Relaxed surfaces of GaSn3Zr4Te2Se2 (P-42m)

Miller indices refer to the conventional cell with roughly a = 5.6 Å, c = 17.3 Å. A slab's termination, or an adsorbate's site, needn't be the most stable one. Unless it was free, the lattice is the bulk crystal's, which may come from another functional.

A (001) slab (2 Ga, 4 Se, 6 Sn, 4 Te and 8 Zr atoms), relaxed in r2SCAN:
24
Lattice="5.5923 0 0 0 5.5923 0 0 0 30.1897" pbc="T T F"
Te 1.412 1.412 7.404
Te 4.181 4.181 7.404
Zr 4.23 1.362 8.58
Zr 1.362 4.23 8.58
Ga 0 0 10.892
Sn 2.796 0 10.898
Sn 0 2.796 10.898
Sn 2.796 2.796 10.899
Zr 1.359 1.359 13.243
Zr 4.234 4.234 13.243
Se 4.194 1.399 14.089
Se 1.399 4.194 14.089
Se 1.399 1.399 16.101
Se 4.194 4.194 16.101
Zr 4.234 1.359 16.947
Zr 1.359 4.234 16.947
Ga 0 0 19.297
Sn 2.796 0 19.292
Sn 0 2.796 19.292
Sn 2.796 2.796 19.291
Zr 1.362 1.362 21.61
Zr 4.23 4.23 21.61
Te 4.181 1.412 22.786
Te 1.412 4.181 22.786

A (001) slab with F added as an adsorbate (1 F, 4 Ga, 8 Se, 12 Sn, 8 Te and 16 Zr atoms), relaxed in r2SCAN with the first 24 atoms held:
49
Lattice="5.5923 5.5923 0 -5.5923 5.5923 0 0 0 30.1897" pbc="T T F"
Te 1.412 1.412 6.154
Te -1.412 4.181 6.154
Te 4.181 4.181 6.154
Te 1.412 7.004 6.154
Zr -1.362 1.362 7.33
Zr -4.23 4.23 7.33
Zr 1.362 4.23 7.33
Zr -1.362 6.954 7.33
Ga 0 0 9.642
Sn -2.796 2.796 9.649
Sn 0 2.796 9.648
Sn 2.796 2.796 9.649
Sn -2.796 5.592 9.648
Ga 0 5.592 9.642
Sn 2.796 5.592 9.648
Sn 0 8.388 9.648
Zr 1.359 1.359 11.993
Zr -1.359 4.234 11.993
Zr 4.234 4.234 11.993
Zr 1.359 6.951 11.993
Se -1.399 1.399 12.839
Se -4.194 4.194 12.839
Se 1.399 4.194 12.839
Se -1.399 6.991 12.839
Se -1.398 4.194 14.848
Se 4.194 4.194 14.847
Se 1.396 6.988 14.85
Se 1.404 1.404 14.856
Zr -1.339 1.358 15.698
Zr 1.355 4.223 15.702
Zr -4.234 4.253 15.698
Zr -1.369 6.947 15.702
Sn -2.789 2.803 18.015
Ga -0.011 5.581 18.025
Sn 2.802 5.589 18.028
Sn -0.003 8.394 18.028
Sn 0.007 2.784 18.088
Sn 2.792 2.792 18.083
Sn -2.808 5.599 18.088
Ga 5.59 5.59 18.071
Zr 1.37 6.962 20.331
Zr -1.366 4.226 20.399
Zr 4.233 4.233 20.395
Zr 1.364 1.364 20.585
Te 1.409 4.294 21.547
Te -1.298 7.001 21.547
Te 4.062 7.002 21.546
Te 1.41 9.655 21.546
F 1.379 1.379 22.539
